Relaxed point defects in Cu2ZnSiTe3S (Cm)

Each is one defect in a periodic cell, named by the atoms that it adds and removes. Nearby atoms may have rearranged, and its site needn't be the most stable one. Unless it was free, the lattice is the bulk crystal's, which may come from another functional.

V in place of one Si atom (Cu12S6Si5Te18VZn6, charge +1), loosely relaxed in r2SCAN:
48
Lattice="-3.9901 -8.2367 5.7611 3.9901 -8.2367 -5.7611 8.2353 -4.1183 5.7612" pbc="T T T"
S 4.067 -8.224 -4.397
Te 2.044 -10.212 -1.597
Te 2.054 -6.245 -1.581
Te 6.091 -10.375 -1.527
Cu 4.045 -14.216 0.01
Cu 4.054 -10.512 0.013
Cu 0.009 -10.117 0.025
Cu 8.105 -10.068 0.006
Cu 0 -6.352 0.001
Cu 4.075 -5.958 0.018
Te 0.178 -12.376 1.208
Te 8.241 -12.372 1.23
Te 4.233 -8.238 1.215
Te 0.181 -4.087 1.194
S 3.984 -12.365 1.328
S -0.041 -8.227 1.315
S 4.016 -4.111 1.339
S 8.104 -8.236 1.355
V 10.414 -12.347 2.573
Si -1.804 -8.237 2.636
Zn 2.062 -16.475 2.687
Si 6.355 -16.485 2.688
Si 2.257 -12.354 2.691
Zn 5.953 -12.371 2.659
Zn 1.96 -8.25 2.672
Si 6.342 -8.237 2.674
Si 2.27 -4.127 2.67
Te 6.22 -14.479 4.227
Te 2.13 -14.351 4.244
Te 2.133 -10.359 4.238
Te -1.942 -10.215 4.224
Te 6.209 -10.244 4.212
Te -1.947 -6.252 4.208
Te 6.182 -6.241 4.24
Te 2.087 -6.117 4.221
Te 6.178 -18.482 4.25
Cu 8.233 -18.783 5.745
Cu 4.105 -6.423 5.735
Cu 8.225 -5.905 5.748
Cu 4.168 -14.628 5.774
Cu 0.076 -10.51 5.762
Cu 4.171 -10.066 5.769
Te 4.316 -12.35 6.966
Te 0.281 -8.247 6.973
S 4.117 -8.229 7.116
Zn 6.15 -16.43 8.415
Zn 2.044 -12.363 8.434
Zn 6.153 -8.273 8.397

V in place of one Si atom (Cu12S6Si5Te18VZn6, charge -1, atomic moments summing to 1.8 μB), relaxed in r2SCAN:
48
Lattice="-3.9901 -8.2367 5.7611 3.9901 -8.2367 -5.7611 8.2353 -4.1183 5.7612" pbc="T T T"
S 4.117 -8.229 -4.529
V 2.228 -8.236 -3.192
Te 6.091 -10.337 -1.558
Te 2.027 -10.237 -1.511
Te 2.045 -6.24 -1.503
Cu 0.031 -14.616 -0.044
Cu 4.071 -14.202 -0.007
Cu 4.051 -10.532 0.005
Cu -0.005 -10.126 0.028
Cu 8.097 -10.093 0.01
Cu -0.004 -6.35 0.019
Cu 4.062 -5.937 0.021
Cu 0.03 -1.847 -0.034
Te 4.271 -16.475 1.21
Te 0.146 -12.384 1.237
Te 8.195 -12.361 1.21
Te 4.246 -8.239 1.198
Te 0.151 -4.089 1.218
S 4.014 -12.368 1.349
S -0.063 -8.238 1.308
S 8.092 -8.244 1.353
S 4.04 -4.1 1.357
Zn 1.992 -16.465 2.622
Zn 1.955 -8.243 2.634
Si 6.362 -16.476 2.68
Si 2.257 -12.375 2.668
Zn 6.022 -12.369 2.658
Zn 10.113 -8.291 2.717
Si -1.794 -8.237 2.652
Si 6.339 -8.245 2.679
Si 2.264 -4.1 2.661
Te 6.2 -14.491 4.244
Te 2.118 -14.359 4.238
Te 2.128 -10.366 4.208
Te -1.929 -10.239 4.189
Te 6.194 -10.24 4.241
Te -1.929 -6.231 4.177
Te 2.109 -6.122 4.185
Te 6.186 -18.459 4.263
Te 6.188 -6.254 4.253
Cu 4.144 -14.637 5.777
Cu 0.084 -10.508 5.758
Cu 4.145 -10.079 5.771
Cu 4.109 -6.385 5.761
Te 4.315 -12.357 6.981
S 4.113 -8.232 7.102
Zn 2.055 -12.353 8.471
Zn 6.136 -8.176 8.46

V in place of one Si atom (Cu12S6Si5Te18VZn6, charge -3, atomic moments summing to 3 μB), relaxed in r2SCAN:
48
Lattice="-3.9901 -8.2367 5.7611 3.9901 -8.2367 -5.7611 8.2353 -4.1183 5.7612" pbc="T T T"
S 4.307 -8.229 -4.589
Te 6.088 -10.351 -1.552
Te 2.027 -10.185 -1.556
Te 2.042 -6.299 -1.561
Cu 0.04 -14.61 -0.046
Cu 4.052 -14.213 0.004
Cu 4.01 -10.534 -0.017
Cu 0.036 -10.097 0.007
Cu 0.042 -6.374 -0.015
Cu 4.015 -5.931 -0.016
Cu 0.042 -1.852 -0.036
Cu 8.083 -10.122 0.06
Te 4.313 -16.478 1.238
Te 0.133 -12.364 1.213
Te 4.32 -8.237 1.189
Te 0.097 -4.105 1.205
Te 8.116 -12.37 1.275
S 0.156 -8.231 1.286
S 3.951 -4.108 1.348
S 3.982 -12.363 1.355
S 8.113 -8.249 1.389
V 10.558 -12.364 2.384
Si -1.726 -8.232 2.501
Zn 2.042 -16.468 2.645
Zn 2.068 -8.229 2.595
Si 2.188 -4.108 2.649
Si 6.379 -16.471 2.73
Si 2.225 -12.362 2.663
Zn 5.965 -12.368 2.683
Si 6.366 -8.245 2.718
Zn 5.915 -4.111 2.679
Zn 10.151 -8.297 2.773
Te 2.108 -14.353 4.226
Te 2.122 -10.342 4.195
Te -1.918 -10.208 4.157
Te -1.911 -6.264 4.161
Te 2.111 -6.123 4.192
Te 6.164 -18.475 4.299
Te 6.172 -14.476 4.308
Te 6.174 -10.247 4.295
Te 6.178 -6.238 4.282
Cu 0.059 -10.503 5.749
Cu 4.104 -14.624 5.824
Cu 4.114 -10.094 5.813
Cu 4.109 -6.374 5.8
Te 4.096 -12.356 7.023
S 4.122 -8.235 7.143
Zn 6.136 -8.183 8.533

V in place of one Si atom (Cu12S6Si5Te18VZn6, charge -2, atomic moments summing to 2.5 μB), relaxed in r2SCAN:
48
Lattice="-3.9901 -8.2367 5.7611 3.9901 -8.2367 -5.7611 8.2353 -4.1183 5.7612" pbc="T T T"
S 4.325 -8.222 -4.595
V 2.339 -8.246 -3.356
Te 6.085 -10.342 -1.546
Te 2.005 -10.18 -1.519
Te 2.023 -6.301 -1.521
Cu 0.037 -14.595 -0.042
Cu 4.071 -14.203 -0.006
Cu 4.007 -10.533 -0.014
Cu 8.083 -10.126 0.047
Cu 0.007 -6.36 0.007
Cu 4.018 -5.927 -0.003
Cu 0.039 -1.859 -0.023
Te 4.314 -16.472 1.224
Te 0.103 -12.374 1.238
Te 4.237 -8.236 1.186
Te 0.153 -4.097 1.226
S 3.973 -12.365 1.347
Te 8.136 -12.374 1.256
S -0.073 -8.237 1.293
S 8.072 -8.252 1.367
S 4.045 -4.099 1.358
Zn 5.978 -12.364 2.641
Zn 1.941 -8.233 2.605
Zn 2.059 -16.468 2.654
Si 6.393 -16.475 2.691
Si 2.218 -12.38 2.658
Si -1.789 -8.237 2.661
Si 6.319 -8.246 2.691
Si 2.263 -4.094 2.66
Zn 10.098 -8.341 2.755
Te 2.107 -14.349 4.249
Te 2.125 -10.361 4.194
Te -1.928 -10.253 4.176
Te -1.923 -6.222 4.166
Te 2.112 -6.126 4.178
Te 6.178 -18.459 4.285
Te 6.175 -14.492 4.252
Te 6.178 -10.24 4.253
Te 6.191 -6.247 4.271
Cu 4.131 -14.645 5.796
Cu 8.224 -14.234 5.773
Cu 0.087 -10.5 5.756
Cu 4.135 -10.075 5.781
Cu 4.109 -6.375 5.781
Te 4.31 -12.358 6.995
S 4.146 -8.233 7.117
Zn 2.049 -12.347 8.486
Zn 6.16 -8.133 8.508

V in place of one Si atom (Cu12S6Si5Te18VZn6, atomic moments summing to 1 μB), relaxed in r2SCAN:
48
Lattice="-3.9901 -8.2367 5.7611 3.9901 -8.2367 -5.7611 8.2353 -4.1183 5.7612" pbc="T T T"
S 4.122 -8.22 -4.467
Te 2.053 -10.205 -1.563
Te 2.069 -6.266 -1.556
Te 6.089 -10.362 -1.54
Cu 0.024 -14.641 -0.035
Cu 4.064 -14.213 -0.001
Cu 4.053 -10.525 0.008
Cu 0.024 -10.118 0.016
Cu 8.104 -10.079 0.004
Cu 0.024 -6.359 -0.001
Cu 4.069 -5.95 0.02
Cu 0.016 -1.809 -0.018
Te 4.282 -16.478 1.214
Te 0.156 -12.379 1.222
Te 8.182 -12.375 1.206
Te 4.254 -8.241 1.205
Te 0.177 -4.088 1.201
S 3.999 -12.37 1.338
S -0.047 -8.234 1.314
S 4.042 -4.105 1.343
S 8.112 -8.244 1.357
V 10.427 -12.351 2.514
Zn 1.967 -8.253 2.644
Zn 2.04 -16.472 2.659
Si 6.374 -16.476 2.68
Si 2.255 -12.37 2.674
Zn 5.987 -12.376 2.656
Zn 10.133 -8.266 2.711
Si -1.788 -8.237 2.651
Si 6.353 -8.247 2.675
Si 2.278 -4.116 2.656
Te 6.218 -14.489 4.242
Te 2.124 -14.353 4.246
Te 2.141 -10.367 4.219
Te -1.93 -10.226 4.206
Te 6.221 -10.248 4.23
Te 6.199 -6.253 4.242
Te -1.932 -6.238 4.187
Te 2.105 -6.124 4.195
Te 6.188 -18.467 4.252
Cu 4.117 -6.421 5.733
Cu 4.16 -14.638 5.78
Cu 0.092 -10.504 5.756
Cu 4.174 -10.068 5.764
Te 4.328 -12.352 6.972
S 4.135 -8.231 7.111
Zn 2.063 -12.358 8.448
Zn 6.168 -8.196 8.452
